Relaxed point defects in Be3Te3B7N7 (P-1)

Each is one defect in a periodic cell, named by the atoms that it adds and removes. Nearby atoms may have rearranged, and its site needn't be the most stable one. Unless it was free, the lattice is the bulk crystal's, which may come from another functional.

One interstitial H atom (B42Be18HN42Te18, charge +1), loosely relaxed in r2SCAN+rVV10:
121
Lattice="9.9615 -5.7364 -0.4845 9.965 5.7451 0.2574 -1.43 -0.1561 13.9488" pbc="T T T"
Be 8.883 -3.909 0.386
Be 5.496 -1.962 0.548
Be 12.188 -1.961 0.499
Be 8.88 -0.012 0.631
Be 15.503 -0.049 0.598
Be 2.214 -0.059 0.755
Be 5.539 1.867 0.825
Be 12.181 1.872 0.767
Be 8.87 3.778 0.93
Te 11.083 -3.923 1.353
Te 7.768 -2.016 1.383
Te 14.414 -2.02 1.458
Te 17.735 -0.102 1.534
Te 11.092 -0.116 1.602
Te 4.458 -0.111 1.675
Te 14.41 1.809 1.697
Te 7.763 1.8 1.763
Te 11.095 3.717 1.875
H 7.788 -2.076 3.774
N 7.801 -2.138 4.841
N 8.276 -4.62 4.945
B 9.706 -4.348 4.945
N 12.549 -3.793 4.974
B 7.309 -3.58 4.992
N 10.18 -2.974 5.028
B 4.95 -2.703 5.107
B 11.614 -2.699 5.053
N 14.448 -2.156 5.094
B 9.291 -1.866 5.076
B 15.868 -1.882 5.074
N 12.077 -1.334 5.142
N 16.344 -0.515 5.144
B 17.765 -0.254 5.14
N 5.429 -1.333 5.196
B 13.502 -1.063 5.156
B 6.813 -1.012 5.163
N 9.707 -0.513 5.195
B 11.142 -0.235 5.215
N 13.973 0.304 5.225
B 15.391 0.568 5.222
N 3.056 -0.516 5.291
B 4.471 -0.233 5.292
N 7.328 0.307 5.275
B 8.758 0.587 5.276
N 11.605 1.128 5.3
B 13.027 1.4 5.298
N 15.87 1.945 5.284
N 0.686 0.302 5.365
B 2.111 0.578 5.371
N 4.957 1.125 5.378
B 6.374 1.408 5.377
N 9.229 1.942 5.371
B 10.656 2.22 5.391
N 13.502 2.769 5.372
B 4.01 2.219 5.475
N 6.856 2.764 5.462
B 8.279 3.036 5.461
N 11.128 3.584 5.496
B 12.549 3.861 5.473
N 8.755 4.4 5.551
B 10.179 4.675 5.558
B 8.316 -4.828 8.189
N 9.739 -4.553 8.201
N 7.366 -3.73 8.223
B 5.942 -4.009 8.269
B 10.215 -3.188 8.289
N 11.637 -2.914 8.301
B 7.841 -2.366 8.341
B 14.484 -2.366 8.303
N 9.264 -2.092 8.347
N 4.995 -2.916 8.365
B 5.468 -1.548 8.446
B 12.112 -1.547 8.39
N 6.893 -1.273 8.423
N 13.535 -1.273 8.394
B 16.382 -0.725 8.395
N 17.806 -0.449 8.387
N 2.623 -2.097 8.459
B 3.097 -0.731 8.544
B 9.741 -0.725 8.451
N 4.522 -0.455 8.533
N 11.163 -0.452 8.46
B 7.368 0.095 8.529
B 14.009 0.094 8.477
N 8.792 0.367 8.528
N 15.434 0.37 8.465
B 11.638 0.915 8.54
N 13.061 1.188 8.55
B 0.727 0.087 8.626
N 2.15 0.363 8.623
B 4.995 0.912 8.61
N 6.419 1.186 8.614
B 9.267 1.735 8.62
N 10.689 2.009 8.6
B 13.535 2.554 8.635
B 2.625 1.729 8.698
N 4.047 2.006 8.675
B 6.894 2.552 8.717
N 8.318 2.826 8.719
B 11.164 3.374 8.709
N 5.946 3.645 8.8
B 8.793 4.192 8.804
N 10.216 4.467 8.801
Te 7.421 -3.888 11.833
Te 10.726 -1.956 11.943
Te 4.054 -1.949 11.993
Te 14.051 -0.039 12.039
Te 7.411 -0.015 12.074
Te 0.763 -0.046 12.2
Te 10.733 1.877 12.212
Te 4.09 1.876 12.272
Te 7.403 3.786 12.378
Be 9.643 -3.922 12.793
Be 6.31 -2.001 12.787
Be 12.955 -2.01 12.892
Be 9.643 -0.102 13.038
Be 16.273 -0.101 12.972
Be 2.99 -0.091 13.115
Be 12.957 1.81 13.135
Be 6.308 1.82 13.206
Be 9.637 3.727 13.315

One interstitial H atom (B42Be18HN42Te18, charge -1), loosely relaxed in r2SCAN+rVV10:
121
Lattice="9.9615 -5.7364 -0.4845 9.965 5.7451 0.2574 -1.43 -0.1561 13.9488" pbc="T T T"
Be 8.566 -4.113 0.354
Be 5.269 -2.204 0.547
Be 15.217 -0.279 0.547
Be 8.577 -0.294 0.617
Be 1.957 -0.303 0.677
Be 11.92 1.63 0.68
Be 5.254 1.613 0.778
Be 8.581 3.536 0.861
Te 10.766 -4.242 1.286
Te 14.198 -2.262 1.403
Te 7.506 -2.269 1.483
Te 17.45 -0.341 1.454
Te 4.168 -0.351 1.644
Te 10.776 -0.273 1.55
Te 14.129 1.561 1.649
Te 7.486 1.562 1.707
Te 10.813 3.477 1.766
Be 11.901 -2.303 1.958
H 11.834 -2.407 3.324
B 11.799 -2.506 4.781
N 8.468 -4.441 4.938
B 9.896 -4.156 4.935
N 6.1 -3.619 5.014
N 12.756 -3.631 4.962
B 7.524 -3.345 5.028
N 10.356 -2.799 4.999
N 14.64 -1.977 5.05
B 16.058 -1.703 5.031
B 5.153 -2.526 5.102
N 7.997 -1.981 5.133
B 9.427 -1.712 5.109
N 12.275 -1.14 5.125
B 13.685 -0.881 5.143
N 16.537 -0.335 5.117
B 17.961 -0.059 5.104
B 2.782 -1.706 5.203
N 5.629 -1.161 5.194
B 7.053 -0.888 5.205
N 9.899 -0.337 5.185
B 11.329 -0.065 5.198
N 14.169 0.486 5.236
B 15.589 0.758 5.208
N 3.259 -0.347 5.31
B 4.681 -0.068 5.292
N 7.528 0.48 5.279
B 8.955 0.752 5.26
N 11.797 1.31 5.288
B 13.22 1.579 5.293
N 9.424 2.125 5.325
N 0.884 0.48 5.351
B 2.313 0.757 5.373
N 5.16 1.296 5.375
B 6.58 1.573 5.353
B 10.849 2.401 5.352
N 7.051 2.943 5.413
N 13.695 2.947 5.361
B 8.475 3.219 5.406
N 11.322 3.766 5.45
B 4.201 2.387 5.455
N 8.95 4.585 5.493
B 10.375 4.865 5.516
B 8.385 -4.77 8.186
N 9.807 -4.497 8.189
N 7.435 -3.677 8.246
B 6.012 -3.954 8.277
B 10.283 -3.128 8.26
N 11.705 -2.857 8.27
B 7.912 -2.31 8.332
B 14.55 -2.309 8.27
N 9.332 -2.035 8.323
N 5.063 -2.861 8.374
N 2.69 -2.041 8.439
B 12.178 -1.492 8.353
N 6.961 -1.219 8.44
N 13.603 -1.216 8.362
B 9.808 -0.673 8.435
B 16.45 -0.669 8.381
N 11.231 -0.397 8.441
N 17.874 -0.395 8.389
B 5.538 -1.494 8.456
B 3.164 -0.674 8.533
B 7.436 0.147 8.533
B 14.077 0.148 8.457
N 8.86 0.421 8.533
N 15.502 0.424 8.469
B 11.705 0.968 8.517
N 13.129 1.244 8.537
N 4.59 -0.401 8.55
B 0.793 0.146 8.599
N 2.217 0.419 8.609
B 5.063 0.968 8.609
N 6.488 1.241 8.618
B 9.334 1.788 8.602
N 10.757 2.065 8.578
B 13.604 2.609 8.623
B 2.69 1.789 8.668
N 4.116 2.062 8.662
B 6.962 2.607 8.696
N 8.386 2.881 8.7
B 11.231 3.43 8.678
N 6.014 3.702 8.77
B 8.861 4.248 8.781
N 10.284 4.523 8.77
Te 7.131 -4.123 11.817
Te 10.445 -2.204 11.88
Te 3.814 -2.202 11.991
Te 13.756 -0.3 12.01
Te 0.483 -0.287 12.139
Te 7.137 -0.291 12.079
Te 10.45 1.617 12.144
Te 3.795 1.636 12.232
Te 7.127 3.543 12.32
Be 9.393 -4.115 12.757
Be 6.051 -2.261 12.914
Be 12.593 -2.259 12.865
Be 15.989 -0.334 12.91
Be 9.402 -0.41 13.005
Be 2.71 -0.343 13.074
Be 12.678 1.569 13.078
Be 6.029 1.559 13.151
Be 9.37 3.481 13.22

One interstitial H atom (B42Be18HN42Te18, atomic moments summing to 0.7 μB), relaxed in r2SCAN+rVV10:
121
Lattice="9.9615 -5.7364 -0.4845 9.965 5.7451 0.2574 -1.43 -0.1561 13.9488" pbc="T T T"
H 0.403 0.109 0.044
Be 8.879 -3.776 0.477
Be 12.226 -1.877 0.497
Be 5.524 -1.882 0.598
Be 1.816 -0.038 0.602
Be 15.555 -0.017 0.587
Be 8.88 0.001 0.699
Be 12.231 1.87 0.704
Be 5.514 1.867 0.831
Be 8.869 3.781 0.918
Te 11.102 -3.772 1.428
Te 14.449 -1.976 1.469
Te 17.781 -0.061 1.528
Te 7.744 -1.956 1.567
Te 4.309 -0.077 1.616
Te 11.115 -0.053 1.633
Te 14.439 1.831 1.684
Te 7.727 1.819 1.786
Te 11.092 3.642 1.841
N 8.279 -4.608 4.931
B 9.703 -4.335 4.935
N 12.55 -3.787 4.94
B 7.332 -3.516 5.026
N 10.177 -2.968 5.023
B 11.602 -2.694 5.025
B 15.871 -1.872 5.034
B 4.959 -2.695 5.085
N 7.806 -2.151 5.134
N 14.448 -2.148 5.057
B 9.229 -1.876 5.118
N 12.076 -1.328 5.11
B 13.5 -1.054 5.119
N 16.346 -0.505 5.104
B 17.77 -0.23 5.103
N 5.434 -1.33 5.171
B 6.857 -1.057 5.191
N 3.061 -0.51 5.25
N 9.704 -0.508 5.187
B 4.485 -0.236 5.249
B 11.128 -0.234 5.187
N 13.974 0.314 5.183
B 15.398 0.589 5.182
N 0.689 0.308 5.338
N 7.332 0.311 5.261
B 2.114 0.583 5.336
B 8.756 0.586 5.263
N 4.96 1.131 5.337
N 11.602 1.134 5.265
B 6.383 1.405 5.338
B 13.026 1.408 5.261
N 9.23 1.953 5.341
N 15.873 1.956 5.262
N 13.5 2.775 5.337
B 4.012 2.223 5.437
B 10.654 2.227 5.357
N 6.858 2.772 5.42
B 8.282 3.046 5.423
B 12.552 3.868 5.434
N 11.129 3.592 5.455
N 8.757 4.412 5.508
B 10.181 4.686 5.522
B 8.315 -4.831 8.181
N 9.738 -4.556 8.18
B 5.943 -4.013 8.277
N 7.366 -3.737 8.255
B 10.213 -3.192 8.284
N 11.637 -2.918 8.293
B 14.483 -2.37 8.287
N 4.994 -2.921 8.374
B 7.841 -2.373 8.363
N 2.622 -2.101 8.441
N 9.264 -2.099 8.378
B 12.111 -1.551 8.382
N 13.535 -1.277 8.383
B 16.381 -0.729 8.382
N 17.805 -0.454 8.374
B 5.469 -1.554 8.455
N 6.892 -1.28 8.461
B 3.096 -0.733 8.515
B 9.739 -0.733 8.463
N 4.521 -0.459 8.528
N 11.163 -0.457 8.461
B 7.367 0.087 8.544
B 14.009 0.09 8.465
N 8.791 0.361 8.544
N 15.433 0.365 8.464
B 11.637 0.91 8.527
N 13.061 1.184 8.542
B 0.725 0.086 8.583
N 2.149 0.361 8.58
B 4.995 0.908 8.601
N 6.419 1.181 8.622
B 9.265 1.729 8.608
N 10.688 2.005 8.584
B 13.535 2.55 8.624
B 2.623 1.727 8.67
N 4.047 2.002 8.662
B 6.893 2.547 8.706
N 8.317 2.822 8.704
B 11.163 3.371 8.677
N 5.945 3.641 8.789
B 8.792 4.189 8.774
N 10.215 4.464 8.76
Te 7.363 -3.846 11.864
Te 4.117 -1.976 12.03
Te 10.709 -2.006 11.997
Te 0.887 -0.069 12.037
Te 14.055 -0.071 12.042
Te 7.424 -0.044 12.147
Te 10.753 1.818 12.178
Te 4.133 1.88 12.274
Te 7.456 3.79 12.366
Be 12.925 -2.045 12.911
Be 9.338 -4.502 12.979
Be 6.312 -2.007 13.028
Be 16.279 -0.107 12.979
Be 9.647 -0.155 13.089
Be 3.013 -0.111 13.12
Be 12.977 1.791 13.137
Be 6.335 1.819 13.245
Be 9.702 3.72 13.265
